Relaxed structures: Pbam Pb3O4(100) on C2/m MgMoO4(010)

2 cells of Pb3O4(100) on 1 of MgMoO4(010), with [001] along [001]; the film is strained by +3.3% and −2.3% in the plane and −0.1% along its normal. The learned potential PET-MAD placed the film on the substrate, for up to three pairs of terminations. DFT then relaxed up to 6 Å on each side of the interface, with the rest of the substrate held and the rest of the film rigid, and the same atoms of each slab alone.

The strained slab of Pbam Pb3O4(100) alone (56 O and 42 Pb atoms), relaxed in r2SCAN+rVV10:
98
Lattice="7.0184 0 0 -3.0587 9.7729 0 0 0 35.84" pbc="T T F"
O 0.285 9.003 6.737
O 3.794 9.003 6.737
O -1.486 6.157 6.787
O 2.023 6.157 6.787
Pb -0.173 1.316 7.739
Pb 3.336 1.316 7.739
Pb -1.477 8.082 7.659
Pb 2.032 8.082 7.659
Pb 0.301 5.116 7.762
Pb 3.81 5.116 7.762
O 1.586 0.231 8.745
O 5.096 0.231 8.744
O 0.229 7.134 8.835
O 3.738 7.134 8.835
O -0.081 2.249 10.026
O 3.428 2.249 10.026
O 1.758 5.034 10.123
O 5.267 5.034 10.123
Pb 3.42 0.075 11.093
Pb 6.929 0.075 11.093
Pb 1.715 3.138 11.121
Pb 5.225 3.138 11.121
Pb -0.004 6.21 11.151
Pb 3.505 6.21 11.151
O 1.648 1.238 12.13
O 5.157 1.238 12.13
O 0.004 4.015 12.212
O 3.513 4.015 12.212
O 0.23 8.901 13.42
O 3.739 8.901 13.42
O -1.635 6.128 13.505
O 1.874 6.128 13.505
Pb -0.21 1.319 14.487
Pb 3.299 1.319 14.487
Pb -1.571 8.023 14.517
Pb 1.938 8.023 14.517
Pb 0.126 4.958 14.557
Pb 3.635 4.958 14.557
O 1.553 0.146 15.535
O 5.062 0.146 15.535
O 0.137 7.144 15.617
O 3.646 7.144 15.617
O -0.089 2.258 16.823
O 3.421 2.258 16.823
O 1.778 5.03 16.906
O 5.287 5.03 16.906
Pb 3.412 0.067 17.885
Pb 6.921 0.067 17.885
Pb 1.712 3.135 17.922
Pb 5.221 3.135 17.922
Pb 0.017 6.203 17.952
Pb 3.526 6.203 17.952
O 1.648 1.238 18.934
O 5.157 1.238 18.934
O 0.004 4.015 19.017
O 3.513 4.015 19.017
O 0.23 8.901 20.225
O 3.739 8.901 20.225
O -1.635 6.128 20.31
O 1.874 6.128 20.31
Pb -0.21 1.319 21.292
Pb 3.299 1.319 21.292
Pb -1.571 8.023 21.322
Pb 1.938 8.023 21.322
Pb 0.126 4.958 21.362
Pb 3.635 4.958 21.362
O 1.553 0.146 22.34
O 5.062 0.146 22.34
O 0.137 7.144 22.421
O 3.646 7.144 22.421
O -0.089 2.258 23.628
O 3.421 2.258 23.628
O 1.778 5.03 23.711
O 5.287 5.03 23.711
Pb 3.44 0.044 24.708
Pb 6.949 0.044 24.708
Pb 1.712 3.129 24.715
Pb 5.221 3.129 24.715
Pb 0.008 6.206 24.736
Pb 3.517 6.206 24.736
O 1.673 1.236 25.725
O 5.182 1.236 25.725
O 0.004 4.013 25.821
O 3.514 4.013 25.821
O 0.139 8.898 27.02
O 3.648 8.898 27.02
O -1.672 6.036 27.096
O 1.838 6.036 27.096
Pb 3.111 1.161 28.082
Pb 6.621 1.161 28.082
Pb 0.093 4.93 28.077
Pb 3.602 4.93 28.077
Pb -1.671 7.956 28.207
Pb 1.838 7.956 28.207
O 1.394 0.126 29.058
O 4.903 0.126 29.058
O 0.072 7.022 29.112
O 3.582 7.022 29.112
